Relaxed point defects in Pb3Bi2S6 (R-3m)

Each is one defect in a periodic cell, named by the atoms that it adds and removes. Nearby atoms may have rearranged, and its site needn't be the most stable one. Unless it was free, the lattice is the bulk crystal's, which may come from another functional.

One Bi vacancy (Bi13Pb21S42, net moment 1 μB), relaxed in r2SCAN+rVV10:
76
Lattice="-2.0539 10.6725 0 -8.2157 -7.115 0 -4.1078 11.8583 19.6758" pbc="T T T"
Pb -8.222 0.01 0.001
Pb -4.118 0.026 0.011
Pb -6.153 3.575 0.008
Pb -2.059 3.571 0.02
Pb -4.1 7.127 0.002
S -8.19 -4.827 1.669
S -4.171 2.383 1.735
S -6.16 5.967 1.749
S -2.019 5.98 1.7
S -6.225 -1.2 1.807
S -8.132 2.366 1.825
S -4.119 9.532 1.786
Pb -8.223 -2.363 3.428
Pb -1.982 1.183 3.521
Pb -6.186 1.281 3.535
Pb -6.133 8.284 3.522
Pb -8.223 4.714 3.593
Pb -4.173 4.792 3.566
Pb -2.069 8.326 3.6
S -8.249 -0.189 5.129
S -10.323 3.619 5.223
S -6.1 3.624 5.237
S -8.224 7.141 5.289
S -4.086 7.191 5.251
S -6.017 10.65 5.395
S -2.232 3.583 5.454
Bi -8.376 9.44 7.045
Bi -4.033 2.649 7.127
Bi -10.126 5.774 7.143
Bi -1.908 5.998 7.053
Bi -4.306 9.631 7.08
Bi -6.261 5.938 7.156
S -9.104 1.377 8.188
S -7.142 1.277 8.255
S -10.283 8.299 8.436
S -6.257 8.403 8.445
S -8.173 4.88 8.532
S -4.059 4.859 8.506
S -4.131 11.926 8.467
S -6.16 3.542 11.176
S -10.27 3.551 11.178
S -8.227 7.164 11.211
S -4.066 7.157 11.164
S -6.207 10.698 11.191
S -4.101 14.24 11.2
S -10.267 10.653 11.255
Bi -6.16 5.937 12.535
Bi -4.095 9.501 12.547
Bi -10.278 5.945 12.558
Bi -12.334 9.488 12.586
Bi -8.205 9.485 12.601
Bi -10.267 13.051 12.565
Bi -6.175 13.053 12.569
S -8.176 4.761 14.375
S -10.291 8.286 14.418
S -6.155 8.288 14.39
S -12.341 11.882 14.382
S -8.218 11.895 14.42
S -4.1 11.876 14.396
S -6.181 15.434 14.37
Pb -12.332 7.121 16.149
Pb -12.322 14.242 16.141
Pb -8.217 14.247 16.146
Pb -6.161 17.793 16.146
Pb -8.213 7.124 16.151
Pb -10.27 10.689 16.165
Pb -6.157 10.672 16.15
S -10.3 5.948 17.89
S -12.328 9.498 17.928
S -8.219 9.502 17.893
S -10.246 13.07 17.893
S -8.21 16.631 17.936
S -6.151 20.145 17.866
S -6.164 13.012 17.963
Pb -12.317 4.742 19.66
Pb -10.271 8.299 19.669
